Relaxed structures: Rb3As2

In Rb3As2, one Rb atom in 18 (10-fold site) was replaced by K, Ca or Ba. All runs used one cell of 30 atoms, in which the atoms and the lattice relaxed.

Rb3As2 (C2/c), relaxed in HSE06:
{"group": "C2/c", "cell": {"a": 9.156, "b": 9.344, "c": 9.133, "beta": 105.67}, "sites": [["As", "8f", 0.0833, 0.211, 0.1689], ["Rb", "4e", 0, 0.1627, 0.75], ["Rb", "8f", 0.2096, 0.457, 0.4782]]}

Rb3As2 (C2/c), relaxed in HSEsol:
{"group": "C2/c", "cell": {"a": 8.994, "b": 9.163, "c": 8.998, "beta": 105.74}, "sites": [["As", "8f", 0.0841, 0.2105, 0.1684], ["Rb", "4e", 0, 0.1634, 0.75], ["Rb", "8f", 0.2093, 0.458, 0.4789]]}

K substituting for Rb (10-fold site) in Rb3As2 (C2/c), 1 in 18, relaxed in r2SCAN:
30
Lattice="0.0066 -9.2647 -0.0054 -2.0958 4.6289 -8.7603 13.5867 -4.642 -0.0248" pbc="T T T"
Rb 0.489 -5.019 -8.581
Rb 9.535 -5.026 -8.612
Rb 4.991 -0.394 -8.609
As -1.73 -2.651 -7.281
As 7.282 -2.685 -7.3
As 2.823 2.004 -7.26
Rb 6.362 -6.156 -6.607
Rb 1.837 -1.523 -6.561
Rb 10.881 -1.506 -6.586
As 9.92 -7.299 -5.882
As 5.345 -2.685 -5.869
As 0.9 2.017 -5.818
Rb 7.689 -9.671 -4.593
K 3.245 -5.113 -4.575
Rb 12.245 -5.03 -4.577
Rb -0.711 -4.251 -4.205
Rb 8.312 -4.251 -4.231
Rb 3.794 0.368 -4.205
As 10.633 -11.243 -2.933
As 6.087 -6.599 -2.942
As 1.591 -1.993 -2.899
Rb 9.661 -7.768 -2.223
Rb 0.627 -7.746 -2.191
Rb 5.11 -3.135 -2.223
As 8.698 -11.249 -1.509
As 4.147 -6.587 -1.525
As -0.346 -1.977 -1.474
Rb 6.467 -8.878 -0.208
Rb 11.016 -4.252 -0.202
Rb 1.976 -4.226 -0.151

K substituting for Rb (10-fold site) in Rb3As2 (C2/c), 1 in 18, relaxed in PBEsol:
30
Lattice="0.0062 -9.1607 -0.0056 -2.0698 4.5765 -8.6288 13.4304 -4.5894 -0.0273" pbc="T T T"
Rb 9.438 -4.972 -8.475
Rb 4.948 -0.393 -8.472
Rb 0.493 -4.967 -8.443
As 7.211 -2.677 -7.203
As -1.698 -2.643 -7.182
As 2.8 1.959 -7.167
Rb 6.29 -6.094 -6.508
Rb 1.819 -1.512 -6.466
Rb 10.757 -1.496 -6.49
As 9.797 -7.238 -5.785
As 5.275 -2.67 -5.772
As 0.879 1.969 -5.724
Rb 7.594 -9.566 -4.535
K 3.192 -5.053 -4.519
Rb 12.094 -4.977 -4.523
Rb 8.228 -4.2 -4.158
Rb -0.691 -4.2 -4.132
Rb 3.761 0.369 -4.134
As 10.522 -11.095 -2.901
As 6.028 -6.505 -2.909
As 1.582 -1.948 -2.867
Rb 0.618 -7.655 -2.158
Rb 9.552 -7.674 -2.191
Rb 5.052 -3.093 -2.189
As 8.588 -11.102 -1.476
As 4.09 -6.495 -1.491
As 13.077 -6.523 -1.469
Rb 6.384 -8.775 -0.215
Rb 1.94 -4.177 -0.161
Rb 10.879 -4.2 -0.211

K substituting for Rb (10-fold site) in Rb3As2 (C2/c), 1 in 18, relaxed in HSE06:
30
Lattice="0.0036 -9.3466 -0.0149 -2.0941 4.66 -8.7564 13.6844 -4.6786 -0.0536" pbc="T T T"
Rb 0.509 -5.086 -8.574
Rb 9.622 -5.079 -8.624
Rb 5.047 -0.406 -8.608
As 11.942 -7.383 -7.335
As 7.327 -2.741 -7.327
As 2.853 2 -7.255
Rb 6.418 -6.226 -6.624
Rb 1.873 -1.536 -6.564
Rb 10.975 -1.523 -6.61
As 10.015 -7.399 -5.91
As 5.402 -2.735 -5.893
As 0.934 2.011 -5.818
Rb 7.744 -9.775 -4.64
K 3.258 -5.153 -4.617
Rb 12.339 -5.096 -4.628
Rb -0.693 -4.297 -4.188
Rb 8.382 -4.271 -4.239
Rb 3.836 0.382 -4.181
As 10.698 -11.31 -2.964
As 6.118 -6.623 -2.96
As 1.593 -2.003 -2.903
Rb 9.729 -7.824 -2.255
Rb 0.633 -7.82 -2.202
Rb 5.144 -3.171 -2.238
As 8.777 -11.323 -1.533
As 4.185 -6.622 -1.547
As -0.336 -1.978 -1.48
Rb 6.503 -8.956 -0.248
Rb 1.985 -4.255 -0.168
Rb 11.097 -4.278 -0.244

K substituting for Rb (10-fold site) in Rb3As2 (C2/c), 1 in 18, relaxed in HSEsol:
30
Lattice="0.0026 -9.1609 -0.0132 -2.0543 4.5687 -8.626 13.4485 -4.5842 -0.057" pbc="T T T"
Rb 0.507 -4.975 -8.455
Rb 9.465 -4.966 -8.506
Rb 4.968 -0.387 -8.487
As -1.702 -2.655 -7.178
As 7.214 -2.688 -7.225
As 2.815 1.958 -7.154
Rb 6.313 -6.107 -6.526
Rb 1.839 -1.506 -6.47
Rb 10.788 -1.497 -6.517
As 9.835 -7.252 -5.821
As 5.306 -2.682 -5.799
As 0.911 1.964 -5.728
Rb 7.608 -9.569 -4.564
Rb 12.122 -4.981 -4.557
K 3.193 -5.032 -4.538
Rb 8.246 -4.196 -4.186
Rb -0.683 -4.219 -4.132
Rb 3.777 0.363 -4.13
As 10.522 -11.081 -2.926
As 6.023 -6.488 -2.92
As 1.576 -1.961 -2.867
Rb 0.619 -7.663 -2.168
Rb 9.559 -7.662 -2.222
Rb 5.064 -3.096 -2.2
As 8.616 -11.095 -1.506
As 4.106 -6.488 -1.519
As -0.338 -1.935 -1.454
Rb 6.387 -8.786 -0.236
Rb 1.945 -4.18 -0.159
Rb 10.899 -4.203 -0.236

Ca substituting for Rb (10-fold site) in Rb3As2 (C2/c), 1 in 18, relaxed in r2SCAN:
30
Lattice="0.0931 -9.3367 -0.0851 -1.9766 4.6102 -8.6167 13.4435 -4.805 -0.274" pbc="T T T"
Rb 9.587 -5.169 -8.712
Rb 4.957 -0.612 -8.638
Rb 0.704 -5.051 -8.469
As 7.179 -2.928 -7.361
As -1.539 -2.684 -7.185
As 3.048 1.976 -7.113
Rb 6.571 -6.378 -6.85
Rb 10.85 -1.627 -6.667
Rb 1.888 -1.653 -6.491
As 9.963 -7.514 -6.046
As 5.194 -3.018 -5.899
As 1.222 -7.137 -5.69
Rb 7.656 -9.918 -4.874
Ca 3.673 -5.643 -4.776
Rb 12.203 -5.164 -4.771
Rb 8.272 -4.405 -4.362
Rb 3.85 0.092 -4.179
Rb -0.51 -4.279 -4.116
As 10.609 -11.382 -3.168
As 6.049 -6.74 -3.237
As 1.586 -1.892 -2.792
Rb 9.557 -7.946 -2.456
Rb 5.082 -3.191 -2.298
Rb 0.717 -7.729 -2.213
As 4.026 -6.584 -1.874
As 8.647 -11.44 -1.787
As 13.099 -6.779 -1.659
Rb 6.38 -8.983 -0.468
Rb 10.875 -4.382 -0.43
Rb 2.1 -4.149 -0.142

Ca substituting for Rb (10-fold site) in Rb3As2 (C2/c), 1 in 18, relaxed in PBEsol:
30
Lattice="0.0832 -9.2211 -0.0749 -1.9561 4.5595 -8.4967 13.2903 -4.7325 -0.2565" pbc="T T T"
Rb 9.483 -5.095 -8.564
Rb 4.909 -0.588 -8.499
Rb 0.688 -4.994 -8.34
As 7.104 -2.896 -7.259
As -1.518 -2.672 -7.086
As 3.018 1.964 -7.02
Rb 6.478 -6.293 -6.727
Rb 10.725 -1.601 -6.568
Rb 1.864 -1.64 -6.399
As 9.83 -7.425 -5.931
As 5.127 -2.974 -5.799
As 1.184 -7.065 -5.588
Rb 7.56 -9.787 -4.794
Ca 3.595 -5.53 -4.686
Rb 12.055 -5.093 -4.702
Rb 8.181 -4.334 -4.279
Rb 3.809 0.121 -4.116
Rb -0.503 -4.229 -4.048
As 5.975 -6.621 -3.183
As 10.488 -11.209 -3.117
As 1.585 -1.866 -2.773
Rb 9.449 -7.828 -2.403
Rb 5.022 -3.138 -2.257
Rb 0.699 -7.641 -2.171
As 3.959 -6.489 -1.816
As 8.529 -11.269 -1.731
As 12.942 -6.67 -1.618
Rb 6.299 -8.864 -0.455
Rb 10.747 -4.309 -0.424
Rb 2.06 -4.098 -0.144

Ca substituting for Rb (10-fold site) in Rb3As2 (C2/c), 1 in 18, relaxed in HSE06:
30
Lattice="0.1221 -9.454 -0.1182 -1.9643 4.6437 -8.6076 13.4993 -4.9069 -0.3415" pbc="T T T"
Rb 9.665 -5.265 -8.752
Rb 5.025 -0.691 -8.634
Rb 0.734 -5.159 -8.51
As 7.244 -3.028 -7.383
As -1.534 -2.77 -7.227
As 3.078 1.939 -7.115
Rb 6.649 -6.476 -6.907
Rb 10.879 -1.719 -6.723
Rb 1.933 -1.75 -6.516
As 10.045 -7.726 -6.145
As 5.23 -3.085 -5.936
As 1.298 -7.236 -5.731
Rb 7.689 -10.075 -4.988
Rb 12.272 -5.346 -4.869
Ca 3.771 -5.758 -4.841
Rb 8.309 -4.464 -4.372
Rb 3.873 0.057 -4.165
Rb -0.452 -4.332 -4.138
As 6.104 -6.887 -3.277
As 10.682 -11.489 -3.237
As 1.572 -1.879 -2.791
Rb 9.6 -8.088 -2.529
Rb 0.747 -7.784 -2.266
Rb 5.126 -3.271 -2.343
As 8.731 -11.595 -1.866
As 4.07 -6.671 -1.942
As 13.158 -6.91 -1.726
Rb 6.432 -9.1 -0.514
Rb 10.914 -4.477 -0.524
Rb 2.136 -4.176 -0.162

Ca substituting for Rb (10-fold site) in Rb3As2 (C2/c), 1 in 18, relaxed in HSEsol:
30
Lattice="0.1039 -9.2462 -0.1077 -1.9367 4.5461 -8.4845 13.2862 -4.7758 -0.3161" pbc="T T T"
Rb 9.498 -5.124 -8.612
Rb 4.939 -0.645 -8.511
Rb 0.718 -5.027 -8.385
As 7.14 -2.934 -7.272
As -1.518 -2.713 -7.115
As 3.03 1.908 -7.02
Rb 6.527 -6.317 -6.776
Rb 10.71 -1.671 -6.616
Rb 1.891 -1.652 -6.421
As 9.866 -7.537 -6.015
As 5.15 -2.991 -5.835
As 1.242 -7.105 -5.639
Rb 7.548 -9.816 -4.877
Rb 12.064 -5.183 -4.776
Ca 3.67 -5.598 -4.747
Rb 8.183 -4.359 -4.299
Rb -0.461 -4.257 -4.083
Rb 3.832 0.054 -4.108
As 10.5 -11.213 -3.173
As 5.998 -6.707 -3.207
As 1.56 -1.849 -2.772
Rb 9.437 -7.877 -2.458
Rb 5.045 -3.185 -2.285
Rb 0.707 -7.635 -2.218
As 3.978 -6.528 -1.882
As 8.567 -11.322 -1.808
As 12.945 -6.731 -1.691
Rb 6.318 -8.894 -0.482
Rb 10.735 -4.376 -0.484
Rb 2.085 -4.1 -0.164

Ba substituting for Rb (10-fold site) in Rb3As2 (C2/c), 1 in 18, relaxed in r2SCAN:
30
Lattice="-0.0074 -9.2151 0.0307 -2.0992 4.6345 -8.7762 13.5961 -4.5968 0.0057" pbc="T T T"
Rb 0.482 -4.97 -8.558
Rb 9.53 -4.95 -8.617
Rb 4.956 -0.396 -8.578
As 11.841 -7.214 -7.278
As 7.254 -2.632 -7.287
As 2.913 2.138 -7.164
Rb 6.403 -6.097 -6.645
Rb 10.87 -1.48 -6.593
Rb 1.8 -1.427 -6.577
As 9.902 -7.212 -5.863
As 5.302 -2.703 -5.832
As 0.94 2.123 -5.723
Rb 7.651 -9.592 -4.571
Ba 3.294 -5.052 -4.472
Rb 12.269 -4.974 -4.543
Rb -0.797 -4.218 -4.198
Rb 8.273 -4.209 -4.24
Rb 3.821 0.289 -4.186
As 6.015 -6.505 -2.98
As 10.602 -11.174 -2.904
As 1.656 -2.129 -2.93
Rb 9.625 -7.696 -2.201
Rb 0.621 -7.725 -2.144
Rb 5.214 -3.02 -2.048
As 8.675 -11.183 -1.475
As 4.058 -6.519 -1.53
As -0.306 -1.997 -1.499
Rb 6.451 -8.754 -0.188
Rb 11.027 -4.237 -0.212
Rb 2 -4.148 -0.06

Ba substituting for Rb (10-fold site) in Rb3As2 (C2/c), 1 in 18, relaxed in PBEsol:
30
Lattice="-0.0103 -9.0992 0.032 -2.0787 4.5772 -8.6499 13.4369 -4.5346 0.0146" pbc="T T T"
Rb 9.42 -4.888 -8.476
Rb 0.481 -4.908 -8.424
Rb 4.904 -0.387 -8.444
As -1.73 -2.606 -7.187
As 7.173 -2.607 -7.188
As 2.89 2.107 -7.063
Rb 6.319 -6.026 -6.537
Rb 10.739 -1.46 -6.492
Rb 1.779 -1.42 -6.478
As 9.768 -7.135 -5.757
As 5.228 -2.701 -5.733
As 0.922 2.084 -5.628
Rb 7.546 -9.473 -4.505
Rb 12.111 -4.906 -4.48
Ba 3.239 -4.97 -4.401
Rb 8.183 -4.149 -4.165
Rb -0.779 -4.167 -4.131
Rb 3.779 0.3 -4.114
As 10.484 -11.01 -2.867
As 5.943 -6.396 -2.945
As 1.656 -2.11 -2.898
Rb 9.51 -7.591 -2.163
Rb 0.611 -7.618 -2.11
Rb 5.147 -2.975 -2.018
As 3.995 -6.416 -1.492
As -0.306 -1.947 -1.474
As 8.558 -11.023 -1.437
Rb 6.366 -8.643 -0.186
Rb 10.889 -4.176 -0.212
Rb 1.959 -4.098 -0.058

Ba substituting for Rb (10-fold site) in Rb3As2 (C2/c), 1 in 18, relaxed in HSE06:
30
Lattice="-0.0066 -9.2925 0.0348 -2.0994 4.6775 -8.7805 13.6812 -4.6367 -0.0129" pbc="T T T"
Rb 9.613 -4.989 -8.625
Rb 5.011 -0.416 -8.564
Rb 0.501 -4.997 -8.547
As 11.906 -7.303 -7.29
As 7.296 -2.693 -7.303
As 2.94 2.161 -7.164
Rb 6.447 -6.139 -6.658
Rb 1.823 -1.45 -6.584
Rb 10.941 -1.507 -6.617
As 9.988 -7.297 -5.868
As 5.338 -2.725 -5.855
As 0.977 2.135 -5.726
Rb 7.698 -9.677 -4.604
Rb 12.349 -5.026 -4.572
Ba 3.35 -5.134 -4.485
Rb -0.766 -4.254 -4.176
Rb 8.308 -4.228 -4.246
Rb 3.872 0.27 -4.178
As 6.04 -6.559 -2.987
As 10.649 -11.234 -2.924
As 1.659 -2.096 -2.931
Rb 9.677 -7.737 -2.212
Rb 0.644 -7.781 -2.145
Rb 5.245 -3.06 -2.054
As 8.743 -11.251 -1.488
As 4.077 -6.567 -1.545
As -0.294 -1.998 -1.497
Rb 6.467 -8.815 -0.215
Rb 11.099 -4.251 -0.243
Rb 2.029 -4.158 -0.079

Ba substituting for Rb (10-fold site) in Rb3As2 (C2/c), 1 in 18, relaxed in HSEsol:
30
Lattice="-0.0101 -9.0935 0.0371 -2.0699 4.5792 -8.6618 13.4606 -4.532 -0.0022" pbc="T T T"
Rb 9.45 -4.875 -8.508
Rb 4.922 -0.394 -8.455
Rb 0.491 -4.881 -8.441
As 11.715 -7.147 -7.187
As 7.188 -2.624 -7.205
As 2.892 2.117 -7.071
Rb 6.339 -6.013 -6.548
Rb 10.765 -1.484 -6.52
Rb 1.791 -1.407 -6.497
As 9.815 -7.142 -5.77
As 5.251 -2.666 -5.768
As 0.945 2.085 -5.645
Rb 7.564 -9.452 -4.516
Rb 12.149 -4.906 -4.494
Ba 3.275 -4.988 -4.407
Rb 8.174 -4.135 -4.19
Rb -0.766 -4.169 -4.13
Rb 3.81 0.269 -4.122
As 10.48 -10.986 -2.882
As 5.951 -6.412 -2.939
As 1.638 -2.063 -2.898
Rb 9.52 -7.552 -2.17
Rb 0.623 -7.611 -2.112
Rb 5.159 -2.993 -2.021
As 4.007 -6.423 -1.506
As -0.299 -1.952 -1.474
As 8.594 -11.003 -1.447
Rb 6.361 -8.64 -0.196
Rb 10.917 -4.169 -0.218
Rb 1.987 -4.078 -0.063
